Relaxed structures from a DFT study of W(NtBu)2(NMe2)2 adsorbed on Si0.5Ge0.5(100)-(2×1), with one H on each dimer atom

They can include metastable forms and reference structures, such as a clean host or a free molecule. Learned potentials proposed many of the starting structures, and made any amorphous part.

A slab (C12Ge56H78N4Si56W), relaxed in r2SCAN+rVV10 with the first 64 atoms held:
207
Lattice="15.6507 0 0 0 15.6507 0 0 0 35" pbc="T T F"
H 3.106 1.932 5.044
H 12.511 1.949 5.015
H 0.802 1.977 5.049
H 4.72 1.985 5.044
H 7.021 1.953 5.046
H 8.6 1.961 5.017
H 10.97 1.971 5.021
H 14.876 1.952 5.017
H 0.786 5.855 5
H 3.148 5.877 5.029
H 4.722 5.863 5.037
H 7.016 5.871 5.036
H 8.607 5.855 5.006
H 10.966 5.875 5.018
H 12.543 5.861 5.042
H 14.841 5.87 5.036
H 0.775 9.786 5.017
H 3.144 9.796 5.021
H 4.685 9.774 5.015
H 7.051 9.777 5.017
H 8.627 9.803 5.049
H 10.931 9.757 5.044
H 12.545 9.81 5.044
H 14.847 9.778 5.046
H 0.782 13.68 5.006
H 3.14 13.701 5.018
H 4.718 13.687 5.042
H 7.015 13.696 5.036
H 8.612 13.68 5
H 10.973 13.703 5.029
H 12.547 13.688 5.037
H 14.841 13.697 5.036
Si 1.956 1.956 5.959
Si 5.869 1.956 5.959
Ge 9.782 1.956 5.959
Ge 13.694 1.956 5.959
Ge 1.956 5.869 5.959
Si 5.869 5.869 5.959
Ge 9.782 5.869 5.959
Si 13.694 5.869 5.959
Ge 1.956 9.782 5.959
Ge 5.869 9.782 5.959
Si 9.782 9.782 5.959
Si 13.694 9.782 5.959
Ge 1.956 13.694 5.959
Si 5.869 13.694 5.959
Ge 9.782 13.694 5.959
Si 13.694 13.694 5.959
Ge 1.956 0 7.343
Si 5.869 0 7.343
Si 9.782 0 7.343
Si 13.694 0 7.343
Si 1.956 3.913 7.343
Ge 5.869 3.913 7.343
Ge 9.782 3.913 7.343
Ge 13.694 3.913 7.343
Si 1.956 7.825 7.343
Si 5.869 7.825 7.343
Ge 9.782 7.825 7.343
Si 13.694 7.825 7.343
Ge 1.956 11.738 7.343
Ge 5.869 11.738 7.343
Si 9.782 11.738 7.343
Ge 13.694 11.738 7.343
Ge 7.825 0 8.722
Ge 0.025 3.919 8.742
Si 11.741 3.943 8.71
Si 3.892 3.961 8.705
Ge 0 7.824 8.722
Si 3.914 7.769 8.677
Si 11.766 7.794 8.686
Ge 7.849 11.744 8.742
Si 3.915 11.765 8.718
Si 11.717 11.787 8.702
Si 3.94 15.617 8.692
Si 11.739 15.592 8.674
Ge 7.82 3.954 8.787
Ge 7.794 7.79 8.761
Ge 15.646 11.78 8.788
Ge 15.62 15.617 8.762
Ge 11.76 1.939 9.975
Ge 3.938 1.952 9.992
Ge 3.935 9.76 9.989
Ge 11.763 9.78 9.985
Si 7.801 1.959 10.062
Si 15.631 1.953 10.057
Si 3.94 5.873 10.136
Si 7.803 9.777 10.056
Si 15.629 9.784 10.06
Si 11.765 13.697 10.133
Si 7.79 5.88 10.232
Ge 11.757 5.876 10.166
Ge 15.641 5.875 10.224
Ge 3.932 13.699 10.18
Ge 7.812 13.701 10.224
Si 15.619 13.706 10.232
Si 13.696 1.972 11.346
Ge 1.949 1.925 11.369
Si 5.875 1.931 11.367
Ge 9.778 1.959 11.354
Ge 1.947 9.779 11.368
Si 5.876 9.791 11.36
Ge 9.775 9.752 11.36
Si 13.7 9.759 11.357
Ge 2.015 5.87 11.617
Si 5.842 5.894 11.584
Ge 9.761 5.905 11.633
Si 13.684 5.87 11.639
Ge 1.93 13.729 11.649
Ge 9.838 13.695 11.612
Si 13.669 13.72 11.579
Si 5.864 13.694 11.653
Si 13.701 0.127 12.804
Si 13.674 3.802 12.833
Si 5.882 7.946 12.823
Si 13.696 7.931 12.845
Si 5.856 11.623 12.848
Si 1.936 0.124 12.929
Si 5.875 0.106 12.864
Ge 9.788 0.112 12.929
Ge 1.98 3.792 12.932
Ge 5.839 3.812 12.86
Ge 9.81 3.815 12.928
Ge 1.957 7.931 12.947
Si 9.768 7.947 12.911
Ge 1.975 11.634 12.945
Ge 9.803 11.617 12.924
Ge 13.667 11.637 12.851
Ge 3.925 0.709 14.144
Si 7.794 0.712 14.104
Si 15.605 0.711 14.06
Ge 11.807 0.765 14.138
Si 3.93 3.155 14.15
Si 11.797 3.208 14.11
Ge 15.593 3.16 14.119
Si 7.801 8.513 14.071
Ge 11.751 8.543 14.123
Si 15.597 8.514 14.113
Si 3.971 11.034 14.115
Ge 7.78 10.963 14.125
Si 11.755 10.987 14.135
Ge 7.807 3.157 14.156
Ge 3.982 8.588 14.15
Ge 15.618 10.959 14.164
H 7.81 0.193 15.499
H 15.491 0.191 15.451
H 3.969 3.684 15.546
H 11.841 3.75 15.5
H 7.754 7.98 15.466
H 15.549 7.98 15.507
H 11.795 11.511 15.532
H 4.009 11.587 15.499
H 1.772 14.131 15.508
H 3.961 0.124 15.566
H 11.868 0.213 15.572
H 7.765 3.68 15.602
H 15.548 3.676 15.566
H 4.043 8.031 15.581
H 11.789 7.98 15.552
H 7.771 11.46 15.577
H 15.54 11.462 15.612
H 6.058 14.058 15.654
H 1.955 12.647 16.464
C 1.597 13.675 16.497
H 5.864 12.587 16.627
C 6.208 13.619 16.655
H 0.51 13.666 16.659
H 7.291 13.625 16.849
H 1.85 0.716 16.87
H 2.642 10.113 16.888
H 5.956 0.674 17.047
H 5.177 10.104 17.086
N 2.264 14.408 17.55
N 5.503 14.356 17.681
C 1.703 0.078 17.754
H 0.62 0.017 17.934
C 6.074 0.017 17.921
C 2.571 9.957 17.967
H 7.151 15.589 18.128
H 2.522 8.882 18.157
C 5.078 9.943 18.161
H 1.647 10.418 18.321
H 5.083 8.867 18.35
N 3.811 11.983 18.383
W 3.837 13.745 18.518
H 2.173 0.563 18.608
H 5.941 10.391 18.658
C 3.78 10.578 18.679
H 5.589 0.492 18.774
N 3.79 14.46 20.134
C 3.659 10.36 20.189
H 3.657 9.293 20.428
H 2.732 10.802 20.558
H 4.497 10.833 20.705
H 2.525 0.782 21.412
H 4.264 1.114 21.376
C 3.766 14.661 21.555
H 1.694 14.057 21.74
H 5.921 14.859 21.678
C 3.49 0.493 21.831
H 5.329 13.212 21.937
H 2.856 12.746 21.99
C 5.128 14.266 22.137
C 2.661 13.802 22.178
H 3.474 0.689 22.905
H 5.149 14.429 23.216
H 2.609 13.963 23.257

A slab (C12Ge56H78N4Si56W), relaxed in r2SCAN+rVV10 with the first 64 atoms held:
207
Lattice="15.6507 0 0 0 15.6507 0 0 0 35" pbc="T T F"
H 3.106 1.932 5.044
H 12.511 1.949 5.015
H 0.802 1.977 5.049
H 4.72 1.985 5.044
H 7.021 1.953 5.046
H 8.6 1.961 5.017
H 10.97 1.971 5.021
H 14.876 1.952 5.017
H 0.786 5.855 5
H 3.148 5.877 5.029
H 4.722 5.863 5.037
H 7.016 5.871 5.036
H 8.607 5.855 5.006
H 10.966 5.875 5.018
H 12.543 5.861 5.042
H 14.841 5.87 5.036
H 0.775 9.786 5.017
H 3.144 9.796 5.021
H 4.685 9.774 5.015
H 7.051 9.777 5.017
H 8.627 9.803 5.049
H 10.931 9.757 5.044
H 12.545 9.81 5.044
H 14.847 9.778 5.046
H 0.782 13.68 5.006
H 3.14 13.701 5.018
H 4.718 13.687 5.042
H 7.015 13.696 5.036
H 8.612 13.68 5
H 10.973 13.703 5.029
H 12.547 13.688 5.037
H 14.841 13.697 5.036
Si 1.956 1.956 5.959
Si 5.869 1.956 5.959
Ge 9.782 1.956 5.959
Ge 13.694 1.956 5.959
Ge 1.956 5.869 5.959
Si 5.869 5.869 5.959
Ge 9.782 5.869 5.959
Si 13.694 5.869 5.959
Ge 1.956 9.782 5.959
Ge 5.869 9.782 5.959
Si 9.782 9.782 5.959
Si 13.694 9.782 5.959
Ge 1.956 13.694 5.959
Si 5.869 13.694 5.959
Ge 9.782 13.694 5.959
Si 13.694 13.694 5.959
Ge 1.956 0 7.343
Si 5.869 0 7.343
Si 9.782 0 7.343
Si 13.694 0 7.343
Si 1.956 3.913 7.343
Ge 5.869 3.913 7.343
Ge 9.782 3.913 7.343
Ge 13.694 3.913 7.343
Si 1.956 7.825 7.343
Si 5.869 7.825 7.343
Ge 9.782 7.825 7.343
Si 13.694 7.825 7.343
Ge 1.956 11.738 7.343
Ge 5.869 11.738 7.343
Si 9.782 11.738 7.343
Ge 13.694 11.738 7.343
Ge 7.825 0.001 8.72
Ge 0.024 3.918 8.744
Si 11.742 3.939 8.716
Si 3.891 3.964 8.704
Ge -0.001 7.828 8.723
Si 3.913 7.767 8.675
Si 11.767 7.794 8.69
Ge 7.85 11.745 8.741
Si 3.915 11.764 8.716
Si 11.718 11.789 8.705
Si 3.94 15.619 8.689
Si 11.74 15.593 8.677
Ge 7.821 3.954 8.784
Ge 7.795 7.787 8.755
Ge 15.645 11.782 8.79
Ge 15.619 15.615 8.764
Ge 11.762 1.934 9.988
Ge 3.937 1.955 9.988
Ge 3.932 9.758 9.986
Si 7.803 9.772 10.046
Ge 11.766 9.78 9.989
Si 7.804 1.96 10.058
Si 15.629 1.95 10.061
Si 3.938 5.874 10.138
Si 15.628 9.787 10.065
Si 11.768 13.7 10.139
Si 7.792 5.879 10.226
Ge 11.76 5.875 10.173
Ge 15.639 5.877 10.222
Ge 3.93 13.699 10.172
Ge 7.814 13.704 10.22
Si 15.617 13.706 10.24
Si 5.878 9.784 11.347
Ge 1.95 1.926 11.367
Si 5.877 1.937 11.357
Ge 9.773 1.954 11.363
Si 13.7 1.963 11.363
Ge 9.77 9.747 11.352
Ge 1.948 9.781 11.371
Si 13.701 9.764 11.368
Ge 2.009 5.874 11.618
Si 5.847 5.896 11.579
Ge 9.756 5.902 11.634
Si 13.691 5.87 11.647
Ge 1.936 13.729 11.649
Si 5.862 13.696 11.64
Ge 9.836 13.7 11.613
Si 13.668 13.722 11.594
Si 5.874 0.111 12.844
Si 13.706 0.123 12.836
Si 13.68 3.8 12.842
Si 5.886 7.944 12.818
Si 5.859 11.62 12.822
Si 1.944 0.124 12.926
Ge 9.779 0.11 12.945
Ge 1.974 3.795 12.927
Ge 5.845 3.816 12.851
Ge 9.804 3.813 12.932
Si 9.762 7.946 12.908
Si 13.701 7.935 12.854
Ge 1.983 11.636 12.948
Ge 9.794 11.615 12.909
Ge 13.666 11.64 12.871
Ge 1.951 7.934 12.953
Ge 3.934 0.733 14.125
Si 7.772 0.701 14.114
Si 15.626 0.695 14.08
Ge 11.799 0.777 14.149
Si 3.931 3.173 14.134
Si 11.796 3.217 14.113
Ge 15.599 3.152 14.131
Si 7.8 8.523 14.071
Ge 11.745 8.537 14.119
Si 15.597 8.533 14.129
Ge 3.985 8.582 14.142
Si 3.99 11.022 14.102
Ge 7.772 10.975 14.117
Si 11.735 10.977 14.127
Ge 7.801 3.15 14.162
Ge 15.627 10.985 14.184
H 7.724 0.164 15.507
H 15.582 0.151 15.47
H 3.972 3.693 15.533
H 11.838 3.756 15.504
H 7.753 7.988 15.464
H 15.552 7.991 15.52
H 11.714 11.483 15.526
H 4.093 11.552 15.489
H 4.003 0.195 15.56
H 11.827 0.258 15.593
H 7.754 3.681 15.604
H 15.561 3.688 15.571
H 4.049 8.044 15.581
H 11.778 7.981 15.551
H 7.731 11.506 15.56
H 15.583 11.538 15.62
H 2.135 13.271 15.561
H 13.494 13.25 15.677
H 1.943 14.751 16.521
C 2.301 13.724 16.552
H 13.717 14.744 16.607
H 3.387 13.734 16.722
C 13.351 13.721 16.664
H 1.316 1.574 16.944
H 2.054 11.033 16.911
H 12.269 13.743 16.858
H 14.432 1.645 17.05
H 13.57 11.027 17.105
N 1.629 12.987 17.599
N 14.041 12.998 17.711
C 2.193 11.667 17.799
C 1.355 1.738 18.024
H 3.274 11.732 17.987
C 13.46 11.696 17.971
C 14.495 1.811 18.128
H 1.423 2.813 18.206
H 12.384 11.787 18.178
H 14.507 2.888 18.311
H 2.255 1.258 18.412
N 0.057 15.395 18.412
H 13.604 1.386 18.594
H 1.719 11.175 18.648
W 0.043 13.634 18.558
C 0.107 1.151 18.698
H 13.943 11.229 18.828
C 0.174 1.381 20.209
N 0.102 12.925 20.175
H 0.238 2.448 20.437
H 1.049 0.88 20.627
H 14.933 0.975 20.689
H 0.451 10.573 21.367
H 2.325 12.288 21.485
H 14.421 11.087 21.578
C 0.202 12.716 21.592
H 1.943 13.984 21.811
C 15.448 11.268 21.898
C 1.653 12.955 22.027
H 13.89 13.535 21.999
H 15.206 14.712 22.117
C 14.92 13.682 22.329
H 15.52 11.065 22.968
H 1.77 12.774 23.098
H 14.969 13.519 23.408

A slab (C12Ge56H78N4Si56W), relaxed in r2SCAN+rVV10 with the first 64 atoms held:
207
Lattice="15.6507 0 0 0 15.6507 0 0 0 35" pbc="T T F"
H 3.106 1.932 5.044
H 12.511 1.949 5.015
H 0.802 1.977 5.049
H 4.72 1.985 5.044
H 7.021 1.953 5.046
H 8.6 1.961 5.017
H 10.97 1.971 5.021
H 14.876 1.952 5.017
H 0.786 5.855 5
H 3.148 5.877 5.029
H 4.722 5.863 5.037
H 7.016 5.871 5.036
H 8.607 5.855 5.006
H 10.966 5.875 5.018
H 12.543 5.861 5.042
H 14.841 5.87 5.036
H 0.775 9.786 5.017
H 3.144 9.796 5.021
H 4.685 9.774 5.015
H 7.051 9.777 5.017
H 8.627 9.803 5.049
H 10.931 9.757 5.044
H 12.545 9.81 5.044
H 14.847 9.778 5.046
H 0.782 13.68 5.006
H 3.14 13.701 5.018
H 4.718 13.687 5.042
H 7.015 13.696 5.036
H 8.612 13.68 5
H 10.973 13.703 5.029
H 12.547 13.688 5.037
H 14.841 13.697 5.036
Si 1.956 1.956 5.959
Si 5.869 1.956 5.959
Ge 9.782 1.956 5.959
Ge 13.694 1.956 5.959
Ge 1.956 5.869 5.959
Si 5.869 5.869 5.959
Ge 9.782 5.869 5.959
Si 13.694 5.869 5.959
Ge 1.956 9.782 5.959
Ge 5.869 9.782 5.959
Si 9.782 9.782 5.959
Si 13.694 9.782 5.959
Ge 1.956 13.694 5.959
Si 5.869 13.694 5.959
Ge 9.782 13.694 5.959
Si 13.694 13.694 5.959
Ge 1.956 0 7.343
Si 5.869 0 7.343
Si 9.782 0 7.343
Si 13.694 0 7.343
Si 1.956 3.913 7.343
Ge 5.869 3.913 7.343
Ge 9.782 3.913 7.343
Ge 13.694 3.913 7.343
Si 1.956 7.825 7.343
Si 5.869 7.825 7.343
Ge 9.782 7.825 7.343
Si 13.694 7.825 7.343
Ge 1.956 11.738 7.343
Ge 5.869 11.738 7.343
Si 9.782 11.738 7.343
Ge 13.694 11.738 7.343
Ge 0.024 3.921 8.745
Si 11.741 3.939 8.717
Si 3.891 3.963 8.704
Ge -0.001 7.823 8.725
Si 3.913 7.767 8.676
Si 11.766 7.794 8.69
Ge 7.85 11.743 8.739
Si 3.915 11.764 8.716
Si 11.718 11.789 8.705
Si 3.939 15.619 8.689
Ge 7.825 15.646 8.716
Si 11.741 15.593 8.676
Ge 7.821 3.955 8.786
Ge 7.795 7.792 8.759
Ge 15.646 11.778 8.789
Ge 15.619 15.619 8.763
Ge 11.764 1.934 9.988
Ge 3.935 1.954 9.987
Si 7.804 1.954 10.049
Ge 3.934 9.759 9.986
Ge 11.764 9.781 9.988
Si 15.628 1.955 10.062
Si 3.938 5.874 10.138
Si 7.802 9.778 10.054
Si 15.629 9.782 10.064
Si 11.767 13.7 10.138
Si 7.792 5.883 10.228
Ge 11.76 5.874 10.173
Ge 15.639 5.876 10.232
Ge 3.93 13.7 10.172
Ge 7.813 13.7 10.218
Si 15.617 13.707 10.23
Si 5.88 1.928 11.348
Ge 1.948 1.932 11.369
Ge 9.77 1.946 11.355
Si 13.7 1.97 11.367
Ge 1.95 9.776 11.369
Si 5.875 9.791 11.356
Ge 9.773 9.756 11.36
Si 13.7 9.758 11.363
Ge 2.015 5.872 11.626
Si 5.846 5.899 11.579
Ge 9.758 5.906 11.635
Ge 1.93 13.731 11.64
Si 5.864 13.692 11.64
Ge 9.835 13.696 11.611
Si 13.673 13.724 11.585
Si 13.685 5.868 11.655
Si 5.876 0.104 12.841
Si 13.713 0.124 12.831
Ge 5.851 3.809 12.833
Si 5.884 7.949 12.823
Si 5.853 11.625 12.838
Si 1.937 0.125 12.919
Ge 9.776 0.104 12.941
Ge 1.981 3.794 12.941
Ge 9.799 3.807 12.917
Si 13.676 3.801 12.859
Si 13.694 7.934 12.858
Si 9.764 7.952 12.911
Ge 1.978 11.637 12.935
Ge 9.799 11.621 12.924
Ge 13.67 11.641 12.854
Ge 1.958 7.934 12.958
Ge 3.93 0.711 14.117
Si 7.772 0.699 14.112
Si 15.627 0.705 14.088
Ge 11.801 0.756 14.143
Si 3.952 3.151 14.123
Si 11.777 3.195 14.105
Ge 15.6 3.162 14.147
Si 7.8 8.524 14.074
Si 15.598 8.524 14.12
Ge 11.743 8.557 14.124
Si 3.971 11.041 14.113
Ge 7.772 10.978 14.125
Si 11.754 10.998 14.134
Ge 7.801 3.147 14.153
Ge 3.988 8.601 14.15
Ge 15.626 10.976 14.166
H 3.973 0.155 15.549
H 7.725 0.164 15.505
H 15.58 0.164 15.479
H 4.058 3.661 15.516
H 11.759 3.719 15.498
H 2.125 5.427 15.545
H 7.754 7.988 15.466
H 15.559 7.979 15.508
H 11.793 11.518 15.532
H 4.016 11.582 15.504
H 11.855 0.218 15.582
H 7.752 3.684 15.594
H 15.568 3.707 15.586
H 11.749 8.02 15.561
H 4.073 8.078 15.591
H 7.733 11.502 15.57
H 15.578 11.521 15.602
H 13.508 5.504 15.69
C 2.31 5.887 16.529
H 1.961 6.918 16.493
H 3.398 5.887 16.686
C 13.355 5.949 16.687
H 13.701 6.981 16.654
H 2.041 3.201 16.917
H 12.273 5.946 16.879
H 1.292 9.452 16.918
H 13.593 3.249 17.096
H 14.407 9.479 17.089
N 1.642 5.165 17.591
N 14.056 5.218 17.721
C 2.194 3.841 17.799
H 3.277 3.895 17.98
C 13.48 3.909 17.968
C 1.353 9.614 17.997
H 12.405 3.994 18.176
C 14.495 9.642 18.166
H 1.406 10.689 18.181
N 0.097 7.597 18.408
H 2.271 9.148 18.362
H 14.491 10.718 18.352
W 0.07 5.835 18.557
H 1.72 3.362 18.655
C 0.133 9.003 18.7
H 13.624 9.198 18.653
H 13.966 3.436 18.82
N 0.116 5.128 20.175
C 0.24 9.227 20.21
H 0.251 10.294 20.443
H 1.157 8.776 20.591
H 15.043 8.765 20.719
H 15.59 2.758 21.356
H 1.614 3.324 21.453
C 0.137 4.905 21.593
H 13.678 4.406 21.659
C 0.607 3.468 21.848
H 2.098 5.789 21.844
H 14.029 6.115 21.952
C 14.37 5.097 22.144
H 0.757 6.915 22.099
C 1.096 5.892 22.264
H 0.62 3.249 22.918
H 14.347 4.916 23.221
H 1.147 5.709 23.34

A slab (C12Ge56H78N4Si56W), relaxed in r2SCAN+rVV10 with the first 64 atoms held:
207
Lattice="15.6507 0 0 0 15.6507 0 0 0 35" pbc="T T F"
H 3.106 1.932 5.044
H 12.511 1.949 5.015
H 0.802 1.977 5.049
H 4.72 1.985 5.044
H 7.021 1.953 5.046
H 8.6 1.961 5.017
H 10.97 1.971 5.021
H 14.876 1.952 5.017
H 0.786 5.855 5
H 3.148 5.877 5.029
H 4.722 5.863 5.037
H 7.016 5.871 5.036
H 8.607 5.855 5.006
H 10.966 5.875 5.018
H 12.543 5.861 5.042
H 14.841 5.87 5.036
H 0.775 9.786 5.017
H 3.144 9.796 5.021
H 4.685 9.774 5.015
H 7.051 9.777 5.017
H 8.627 9.803 5.049
H 10.931 9.757 5.044
H 12.545 9.81 5.044
H 14.847 9.778 5.046
H 0.782 13.68 5.006
H 3.14 13.701 5.018
H 4.718 13.687 5.042
H 7.015 13.696 5.036
H 8.612 13.68 5
H 10.973 13.703 5.029
H 12.547 13.688 5.037
H 14.841 13.697 5.036
Si 1.956 1.956 5.959
Si 5.869 1.956 5.959
Ge 9.782 1.956 5.959
Ge 13.694 1.956 5.959
Ge 1.956 5.869 5.959
Si 5.869 5.869 5.959
Ge 9.782 5.869 5.959
Si 13.694 5.869 5.959
Ge 1.956 9.782 5.959
Ge 5.869 9.782 5.959
Si 9.782 9.782 5.959
Si 13.694 9.782 5.959
Ge 1.956 13.694 5.959
Si 5.869 13.694 5.959
Ge 9.782 13.694 5.959
Si 13.694 13.694 5.959
Ge 1.956 0 7.343
Si 5.869 0 7.343
Si 9.782 0 7.343
Si 13.694 0 7.343
Si 1.956 3.913 7.343
Ge 5.869 3.913 7.343
Ge 9.782 3.913 7.343
Ge 13.694 3.913 7.343
Si 1.956 7.825 7.343
Si 5.869 7.825 7.343
Ge 9.782 7.825 7.343
Si 13.694 7.825 7.343
Ge 1.956 11.738 7.343
Ge 5.869 11.738 7.343
Si 9.782 11.738 7.343
Ge 13.694 11.738 7.343
Ge 7.826 0 8.722
Ge 0.024 3.92 8.743
Si 11.741 3.941 8.719
Si 3.892 3.964 8.702
Ge -0.001 7.825 8.722
Si 3.914 7.768 8.674
Si 11.766 7.792 8.692
Ge 7.851 11.745 8.743
Si 3.915 11.764 8.713
Si 11.717 11.788 8.706
Si 3.94 15.616 8.684
Si 11.74 15.596 8.678
Ge 7.821 3.955 8.788
Ge 7.795 7.791 8.761
Ge 15.645 11.78 8.788
Ge 15.618 15.618 8.762
Ge 11.761 1.937 9.992
Ge 3.937 1.951 9.977
Ge 3.936 9.76 9.983
Ge 11.763 9.779 9.991
Si 7.805 1.959 10.061
Si 15.625 1.953 10.059
Si 3.94 5.876 10.134
Si 7.804 9.777 10.057
Si 15.628 9.785 10.061
Si 11.765 13.7 10.137
Si 7.794 5.881 10.233
Ge 11.758 5.874 10.181
Ge 15.636 5.876 10.225
Ge 3.932 13.698 10.166
Ge 7.815 13.702 10.224
Si 15.615 13.708 10.233
Si 5.872 1.929 11.349
Ge 1.952 1.924 11.354
Ge 9.774 1.956 11.372
Si 13.699 1.97 11.368
Ge 1.95 9.781 11.362
Si 5.874 9.792 11.356
Ge 9.773 9.752 11.367
Si 13.702 9.759 11.364
Ge 2.013 5.874 11.612
Si 5.844 5.898 11.579
Ge 9.756 5.904 11.649
Ge 1.935 13.729 11.634
Si 5.859 13.692 11.64
Ge 9.84 13.699 11.619
Si 13.667 13.725 11.586
Si 13.689 5.869 11.655
Si 5.869 0.105 12.841
Si 13.706 0.124 12.832
Ge 5.837 3.81 12.836
Si 5.883 7.949 12.822
Si 5.852 11.626 12.839
Si 1.943 0.122 12.909
Ge 1.982 3.791 12.912
Si 13.679 3.802 12.86
Ge 1.957 7.936 12.943
Si 13.7 7.935 12.859
Si 9.764 7.95 12.925
Ge 1.983 11.639 12.932
Ge 9.803 11.62 12.928
Ge 13.666 11.641 12.855
Ge 9.783 0.108 12.953
Ge 9.801 3.811 12.951
Ge 3.926 0.719 14.121
Si 7.767 0.692 14.11
Si 15.631 0.693 14.071
Ge 15.616 3.143 14.119
Si 3.931 3.163 14.129
Si 11.794 3.218 14.137
Si 7.794 8.534 14.076
Ge 11.751 8.542 14.132
Si 15.607 8.539 14.114
Ge 3.982 8.591 14.146
Si 3.972 11.034 14.114
Ge 7.773 10.985 14.125
Si 11.756 10.989 14.141
Ge 11.806 0.771 14.162
Ge 7.781 3.137 14.152
Ge 15.628 10.984 14.16
H 7.716 0.161 15.505
H 15.589 0.162 15.467
H 3.973 3.69 15.524
H 11.831 3.774 15.525
H 7.721 8.018 15.473
H 15.593 8.028 15.514
H 11.796 11.525 15.533
H 4.015 11.577 15.503
H 3.964 0.157 15.55
H 11.864 0.22 15.597
H 7.67 3.653 15.592
H 15.633 3.654 15.565
H 9.583 5.453 15.621
H 4.04 8.044 15.582
H 11.783 7.972 15.557
H 7.731 11.506 15.572
H 15.582 11.51 15.605
H 13.89 5.535 15.729
C 9.405 5.915 16.606
H 9.734 6.952 16.561
C 14.036 5.997 16.72
H 13.69 7.028 16.667
H 8.319 5.897 16.778
H 15.117 5.999 16.919
H 10.414 9.499 16.928
H 9.741 3.239 16.993
H 13.774 3.307 17.146
H 12.951 9.555 17.104
N 10.1 5.211 17.662
N 13.33 5.282 17.76
C 9.582 3.875 17.876
C 13.894 3.97 18.015
C 10.35 9.666 18.006
H 8.5 3.904 18.068
H 14.97 4.047 18.224
C 12.857 9.726 18.178
H 10.283 10.742 18.184
N 11.63 7.667 18.432
H 9.437 9.192 18.373
H 12.845 10.804 18.356
W 11.673 5.908 18.606
H 10.074 3.407 18.728
C 11.576 9.075 18.714
H 13.733 9.299 18.672
H 13.404 3.506 18.87
N 11.653 5.225 20.236
C 11.463 9.308 20.222
H 11.433 10.376 20.448
H 10.553 8.843 20.605
H 12.318 8.865 20.736
H 11.7 2.843 21.418
H 10.075 3.533 21.562
H 13.738 4.344 21.628
C 11.67 4.999 21.653
C 11.102 3.601 21.927
H 9.795 6.027 21.99
H 13.529 6.07 21.952
C 13.119 5.078 22.148
H 11.226 7.05 22.184
C 10.82 6.055 22.365
H 11.105 3.386 22.998
H 13.171 4.881 23.221
H 10.804 5.874 23.442
